Relaxed structures from a DFT study of these cases:
- dicarbonyl(methylcyclopentadienyl)(nitrosyl)molybdenum adsorbed on bare TiN(100)
- the reaction Mo(MeCp)(CO)2(NO) → O* + C8H7MoNO2* (Mo(MeCp)(CO)2(NO) = dicarbonyl(methylcyclopentadienyl)(nitrosyl)molybdenum) on bare TiN(100)
- the reaction Mo(MeCp)(CO)2(NO) → Mo(MeCp)(CO)(NO)* + CO* (Mo(MeCp)(CO)2(NO) = dicarbonyl(methylcyclopentadienyl)(nitrosyl)molybdenum) on bare TiN(100)
- the reaction Mo(MeCp)(CO)2(NO) → Mo(MeCp)(CO)2* + NO* (Mo(MeCp)(CO)2(NO) = dicarbonyl(methylcyclopentadienyl)(nitrosyl)molybdenum) on bare TiN(100)

They can include metastable forms and reference structures, such as a clean host or a free molecule. Learned potentials proposed many of the starting structures, and made any amorphous part.

A slab (C8H7MoN53O3Ti52), relaxed in r2SCAN+rVV10 with the first 52 atoms held:
124
Lattice="10.77 0 0 0 10.77 0 0 0 27.5" pbc="T T F"
N 0 0 6
Ti 2.071 0.414 6
N 4.142 0.828 6
Ti 6.214 1.243 6
N 8.285 1.657 6
Ti 10.356 2.071 6
N 1.657 2.485 6
Ti 3.728 2.9 6
N 5.799 3.314 6
Ti 7.87 3.728 6
N 9.942 4.142 6
Ti 1.243 4.557 6
N 3.314 4.971 6
Ti 5.385 5.385 6
N 7.456 5.799 6
Ti 9.527 6.214 6
N 0.828 6.628 6
Ti 2.9 7.042 6
N 4.971 7.456 6
Ti 7.042 7.87 6
N 9.113 8.285 6
Ti 0.414 8.699 6
N 2.485 9.113 6
Ti 4.557 9.527 6
N 6.628 9.942 6
Ti 8.699 10.356 6
Ti 0 0 8.112
N 2.071 0.414 8.112
Ti 4.142 0.828 8.112
N 6.214 1.243 8.112
Ti 8.285 1.657 8.112
N 10.356 2.071 8.112
Ti 1.657 2.485 8.112
N 3.728 2.9 8.112
Ti 5.799 3.314 8.112
N 7.87 3.728 8.112
Ti 9.942 4.142 8.112
N 1.243 4.557 8.112
Ti 3.314 4.971 8.112
N 5.385 5.385 8.112
Ti 7.456 5.799 8.112
N 9.527 6.214 8.112
Ti 0.828 6.628 8.112
N 2.9 7.042 8.112
Ti 4.971 7.456 8.112
N 7.042 7.87 8.112
Ti 9.113 8.285 8.112
N 0.414 8.699 8.112
Ti 2.485 9.113 8.112
N 4.557 9.527 8.112
Ti 6.628 9.942 8.112
N 8.699 10.356 8.112
Ti 2.069 0.379 10.226
N 4.142 0.831 10.24
Ti 6.236 1.226 10.207
Ti 10.339 2.061 10.243
N 1.654 2.477 10.248
Ti 3.726 2.901 10.218
N 5.798 3.319 10.236
Ti 7.874 3.71 10.232
N 9.939 4.14 10.245
Ti 1.239 4.56 10.232
N 3.311 4.981 10.243
Ti 5.38 5.414 10.22
N 7.455 5.799 10.241
Ti 9.521 6.225 10.23
N 0.829 6.629 10.247
Ti 2.903 7.084 10.226
Ti 7.03 7.886 10.213
Ti 0.432 8.701 10.247
Ti 4.548 9.513 10.21
Ti 8.698 10.345 10.236
N 8.286 1.649 10.268
N 4.969 7.463 10.28
N 9.116 8.283 10.268
N 2.485 9.115 10.265
N 6.633 9.942 10.252
N -0.001 10.765 10.252
Ti 4.146 0.851 12.225
Ti 1.661 2.494 12.238
Ti 5.795 3.322 12.22
Ti 9.934 4.13 12.242
Ti 3.322 4.969 12.232
Ti 7.449 5.796 12.229
Ti 0.816 6.625 12.238
N 4.605 9.585 12.201
Ti 0.006 10.76 12.249
N 6.184 1.273 12.253
N 2.897 6.99 12.294
N 7.036 7.849 12.291
N 8.712 10.343 12.321
N 2.07 0.436 12.371
Ti 8.254 1.642 12.369
N 10.358 2.066 12.396
N 3.725 2.904 12.39
N 7.859 3.727 12.386
N 1.24 4.555 12.386
N 5.38 5.395 12.391
N 9.526 6.195 12.37
Ti 4.98 7.483 12.445
Ti 9.108 8.265 12.355
N 0.41 8.689 12.383
Ti 6.62 9.937 12.377
Ti 2.572 9.109 12.641
N 3.403 8.802 14.221
O 4.631 8.185 14.364
O 7.719 1.194 14.467
O 8.802 8.247 14.513
C 6.995 0.22 14.617
C 7.714 8.659 14.845
Mo 6.125 9.485 15.394
H 2.915 8.102 16.441
H 3.679 0.028 16.831
H 3.984 6.872 17.132
C 4.59 10.279 17.085
C 5.88 0.087 17.245
H 6.122 1.136 17.162
C 3.598 7.883 17.263
C 4.707 8.876 17.305
C 6.062 8.595 17.595
C 6.8 9.817 17.558
H 6.467 7.616 17.807
H 7.85 9.937 17.774
H 3.036 7.914 18.201

A slab (C8H7MoN53O3Ti52), relaxed in r2SCAN+rVV10 with the first 52 atoms held:
124
Lattice="10.77 0 0 0 10.77 0 0 0 27.5" pbc="T T F"
N 0 0 6
Ti 2.071 0.414 6
N 4.142 0.828 6
Ti 6.213 1.243 6
N 8.285 1.657 6
Ti 10.356 2.071 6
N 1.657 2.485 6
Ti 3.728 2.9 6
N 5.799 3.314 6
Ti 7.87 3.728 6
N 9.941 4.142 6
Ti 1.243 4.557 6
N 3.314 4.971 6
Ti 5.385 5.385 6
N 7.456 5.799 6
Ti 9.527 6.213 6
N 0.828 6.628 6
Ti 2.9 7.042 6
N 4.971 7.456 6
Ti 7.042 7.87 6
N 9.113 8.285 6
Ti 0.414 8.699 6
N 2.485 9.113 6
Ti 4.557 9.527 6
N 6.628 9.941 6
Ti 8.699 10.356 6
Ti 0 0 8.112
N 2.071 0.414 8.112
Ti 4.142 0.828 8.112
N 6.213 1.243 8.112
Ti 8.285 1.657 8.112
N 10.356 2.071 8.112
Ti 1.657 2.485 8.112
N 3.728 2.9 8.112
Ti 5.799 3.314 8.112
N 7.87 3.728 8.112
Ti 9.941 4.142 8.112
N 1.243 4.557 8.112
Ti 3.314 4.971 8.112
N 5.385 5.385 8.112
Ti 7.456 5.799 8.112
N 9.527 6.213 8.112
Ti 0.828 6.628 8.112
N 2.9 7.042 8.112
Ti 4.971 7.456 8.112
N 7.042 7.87 8.112
Ti 9.113 8.285 8.112
N 0.414 8.699 8.112
Ti 2.485 9.113 8.112
N 4.557 9.527 8.112
Ti 6.628 9.941 8.112
N 8.699 10.356 8.112
Ti 2.07 0.422 10.225
Ti 6.203 1.264 10.227
N 8.28 1.657 10.243
Ti 10.354 2.078 10.217
N 5.804 3.313 10.231
Ti 7.84 3.725 10.224
Ti 5.369 5.364 10.218
N 7.456 5.798 10.242
Ti 9.558 6.22 10.243
N 0.829 6.626 10.217
Ti 2.873 7.025 10.241
N 4.966 7.453 10.243
Ti 7.046 7.863 10.216
N 9.113 8.283 10.243
Ti 0.416 8.673 10.242
N 2.483 9.11 10.244
Ti 4.554 9.533 10.229
N 6.626 9.942 10.24
Ti 8.697 10.355 10.223
N -0.001 10.768 10.239
N 4.138 0.832 10.253
N 1.658 2.493 10.265
Ti 3.745 2.908 10.283
N 9.937 4.144 10.252
Ti 1.253 4.58 10.255
N 3.313 4.968 10.267
Ti 8.287 1.662 12.24
Ti 9.928 4.142 12.243
Ti 7.456 5.797 12.23
Ti 4.971 7.472 12.239
Ti 9.103 8.287 12.239
Ti 2.48 9.101 12.235
Ti 6.637 9.937 12.232
Ti 10.767 10.763 12.228
Ti 4.144 0.761 12.26
N 6.22 1.219 12.344
Ti 1.609 2.496 12.285
N 7.889 3.733 12.342
Ti 3.308 5.018 12.333
N 5.402 5.412 12.315
N 2.06 0.402 12.361
N 10.35 2.069 12.401
N 3.717 2.895 12.369
Ti 5.78 3.312 12.396
N 1.221 4.535 12.354
N 9.492 6.21 12.373
Ti 0.819 6.625 12.356
N 2.92 7.055 12.368
N 7.042 7.87 12.379
N 0.401 8.727 12.376
N 4.556 9.524 12.407
N 8.693 10.353 12.385
Mo 3.85 3.074 14.504
N 5.818 3.181 14.47
C 0.797 6.488 14.499
C 3.83 5.009 14.806
H 1.157 1.542 14.891
H 3.393 10.765 14.855
C 3.281 0.951 15.347
O 6.735 3.021 15.264
O 3.907 6.072 15.301
C 2.1 1.766 15.369
O 0.748 6.333 15.628
C 4.226 1.555 16.224
C 2.348 2.851 16.255
H 5.237 1.212 16.395
H 1.652 3.644 16.489
C 3.66 2.716 16.809
H 5.379 3.653 17.659
C 4.301 3.604 17.821
H 3.898 4.615 17.769
H 4.127 3.221 18.831

A slab (C8H7MoN53O3Ti52), relaxed in r2SCAN+rVV10 with the first 52 atoms held:
124
Lattice="10.77 0 0 0 10.77 0 0 0 27.5" pbc="T T F"
N 0 0 6
Ti 2.071 0.414 6
N 4.142 0.828 6
Ti 6.214 1.243 6
N 8.285 1.657 6
Ti 10.356 2.071 6
N 1.657 2.485 6
Ti 3.728 2.9 6
N 5.799 3.314 6
Ti 7.87 3.728 6
N 9.942 4.142 6
Ti 1.243 4.557 6
N 3.314 4.971 6
Ti 5.385 5.385 6
N 7.456 5.799 6
Ti 9.527 6.214 6
N 0.828 6.628 6
Ti 2.9 7.042 6
N 4.971 7.456 6
Ti 7.042 7.87 6
N 9.113 8.285 6
Ti 0.414 8.699 6
N 2.485 9.113 6
Ti 4.557 9.527 6
N 6.628 9.942 6
Ti 8.699 10.356 6
Ti 0 0 8.112
N 2.071 0.414 8.112
Ti 4.142 0.828 8.112
N 6.214 1.243 8.112
Ti 8.285 1.657 8.112
N 10.356 2.071 8.112
Ti 1.657 2.485 8.112
N 3.728 2.9 8.112
Ti 5.799 3.314 8.112
N 7.87 3.728 8.112
Ti 9.942 4.142 8.112
N 1.243 4.557 8.112
Ti 3.314 4.971 8.112
N 5.385 5.385 8.112
Ti 7.456 5.799 8.112
N 9.527 6.214 8.112
Ti 0.828 6.628 8.112
N 2.9 7.042 8.112
Ti 4.971 7.456 8.112
N 7.042 7.87 8.112
Ti 9.113 8.285 8.112
N 0.414 8.699 8.112
Ti 2.485 9.113 8.112
N 4.557 9.527 8.112
Ti 6.628 9.942 8.112
N 8.699 10.356 8.112
Ti 2.07 0.422 10.224
Ti 6.203 1.264 10.227
N 8.281 1.658 10.243
Ti 10.354 2.079 10.217
N 5.804 3.313 10.229
Ti 7.84 3.725 10.224
Ti 5.369 5.363 10.22
N 7.456 5.798 10.242
Ti 9.558 6.22 10.243
N 0.83 6.625 10.218
Ti 2.873 7.023 10.242
N 4.966 7.453 10.242
Ti 7.046 7.863 10.216
N 9.113 8.283 10.243
Ti 0.416 8.672 10.244
N 2.484 9.11 10.243
Ti 4.554 9.533 10.227
N 6.626 9.942 10.24
Ti 8.697 10.356 10.223
N 10.769 10.769 10.238
N 4.138 0.833 10.252
N 1.658 2.494 10.265
Ti 3.745 2.909 10.285
N 9.937 4.144 10.252
Ti 1.254 4.579 10.253
N 3.313 4.968 10.268
Ti 8.287 1.664 12.241
Ti 9.929 4.143 12.243
Ti 7.457 5.797 12.231
Ti 4.971 7.471 12.237
Ti 9.1 8.287 12.238
Ti 2.481 9.102 12.234
Ti 6.636 9.938 12.231
Ti 10.766 10.764 12.226
Ti 4.145 0.761 12.26
N 6.22 1.22 12.345
Ti 1.609 2.495 12.283
N 7.889 3.734 12.341
Ti 3.309 5.015 12.336
N 5.4 5.412 12.319
N 2.06 0.401 12.358
N 10.35 2.07 12.401
N 3.718 2.895 12.37
Ti 5.781 3.315 12.39
N 1.221 4.539 12.363
N 9.492 6.209 12.374
Ti 0.818 6.63 12.355
N 2.92 7.053 12.367
N 7.041 7.87 12.38
N 0.4 8.732 12.369
N 4.556 9.523 12.406
N 8.692 10.354 12.384
Mo 3.861 3.052 14.504
N 5.824 3.188 14.471
C 0.754 6.788 14.497
H 1.219 1.409 14.835
C 3.756 4.983 14.826
H 3.521 10.727 14.828
O 6.756 3.019 15.243
C 3.362 0.908 15.318
C 2.145 1.671 15.33
O 3.751 6.036 15.348
O 0.658 6.967 15.619
H 0.558 3.912 15.777
C 4.263 1.543 16.217
C 2.306 2.76 16.232
H 5.285 1.248 16.403
C 1.252 3.748 16.604
C 3.621 2.669 16.786
H 1.684 4.708 16.883
H 0.674 3.376 17.455
H 4.053 3.359 17.495

A slab (C8H7MoN53O3Ti52), relaxed in r2SCAN+rVV10 with the first 52 atoms held:
124
Lattice="10.77 0 0 0 10.77 0 0 0 27.5" pbc="T T F"
N 0 0 6
Ti 2.071 0.414 6
N 4.142 0.828 6
Ti 6.214 1.243 6
N 8.285 1.657 6
Ti 10.356 2.071 6
N 1.657 2.485 6
Ti 3.728 2.9 6
N 5.799 3.314 6
Ti 7.87 3.728 6
N 9.942 4.142 6
Ti 1.243 4.557 6
N 3.314 4.971 6
Ti 5.385 5.385 6
N 7.456 5.799 6
Ti 9.527 6.214 6
N 0.828 6.628 6
Ti 2.9 7.042 6
N 4.971 7.456 6
Ti 7.042 7.87 6
N 9.113 8.285 6
Ti 0.414 8.699 6
N 2.485 9.113 6
Ti 4.557 9.527 6
N 6.628 9.942 6
Ti 8.699 10.356 6
Ti 0 0 8.112
N 2.071 0.414 8.112
Ti 4.142 0.828 8.112
N 6.214 1.243 8.112
Ti 8.285 1.657 8.112
N 10.356 2.071 8.112
Ti 1.657 2.485 8.112
N 3.728 2.9 8.112
Ti 5.799 3.314 8.112
N 7.87 3.728 8.112
Ti 9.942 4.142 8.112
N 1.243 4.557 8.112
Ti 3.314 4.971 8.112
N 5.385 5.385 8.112
Ti 7.456 5.799 8.112
N 9.527 6.214 8.112
Ti 0.828 6.628 8.112
N 2.9 7.042 8.112
Ti 4.971 7.456 8.112
N 7.042 7.87 8.112
Ti 9.113 8.285 8.112
N 0.414 8.699 8.112
Ti 2.485 9.113 8.112
N 4.557 9.527 8.112
Ti 6.628 9.942 8.112
N 8.699 10.356 8.112
N 0.002 0.002 10.24
Ti 2.07 0.435 10.226
N 4.141 0.828 10.24
Ti 6.21 1.236 10.222
N 8.289 1.66 10.238
Ti 10.375 2.081 10.227
Ti 3.709 2.936 10.219
N 5.797 3.316 10.243
Ti 7.87 3.73 10.22
N 9.949 4.147 10.244
Ti 1.274 4.568 10.241
Ti 5.347 5.393 10.234
N 7.451 5.797 10.246
Ti 9.542 6.217 10.23
Ti 2.904 7.005 10.248
N 4.967 7.451 10.247
Ti 7.028 7.865 10.229
N 9.112 8.285 10.239
Ti 0.422 8.694 10.22
N 2.487 9.109 10.247
Ti 4.557 9.499 10.227
N 6.626 9.937 10.238
Ti 8.699 10.358 10.225
N 1.66 2.493 10.255
N 3.312 4.972 10.29
N 0.831 6.631 10.257
Ti 10.768 0 12.234
Ti 4.149 0.823 12.227
Ti 8.287 1.657 12.231
Ti 5.816 3.313 12.225
Ti 9.939 4.142 12.235
Ti 7.466 5.801 12.233
Ti 9.108 8.289 12.231
Ti 2.489 9.128 12.234
Ti 6.624 9.94 12.233
N 3.773 2.869 12.277
N 1.198 4.58 12.292
N 5.402 5.365 12.346
Ti 0.81 6.662 12.314
N 2.884 7.056 12.336
Ti 4.972 7.45 12.329
N 2.076 0.406 12.387
N 6.217 1.239 12.387
N 10.346 2.069 12.383
Ti 1.651 2.45 12.376
N 7.872 3.727 12.388
N 9.514 6.217 12.373
N 7.052 7.871 12.366
N 0.407 8.718 12.359
N 4.557 9.534 12.364
N 8.697 10.357 12.384
Ti 3.293 4.915 12.662
O 2 2.882 14.333
N 2.678 3.99 14.31
O 4.904 7.359 14.474
O 0.837 6.777 14.616
C 4.214 6.449 14.87
C 1.703 6.221 15.206
H 3.689 1.637 15.542
H 5.396 2.123 15.588
Mo 3.197 5.15 15.786
C 4.501 1.967 16.195
H 4.715 1.158 16.899
C 4.119 3.214 16.921
H 5.995 4.413 16.895
C 4.961 4.324 17.195
H 1.976 2.86 17.431
C 2.844 3.5 17.489
C 4.218 5.288 17.934
C 2.906 4.779 18.107
H 4.589 6.237 18.291
H 2.098 5.271 18.627
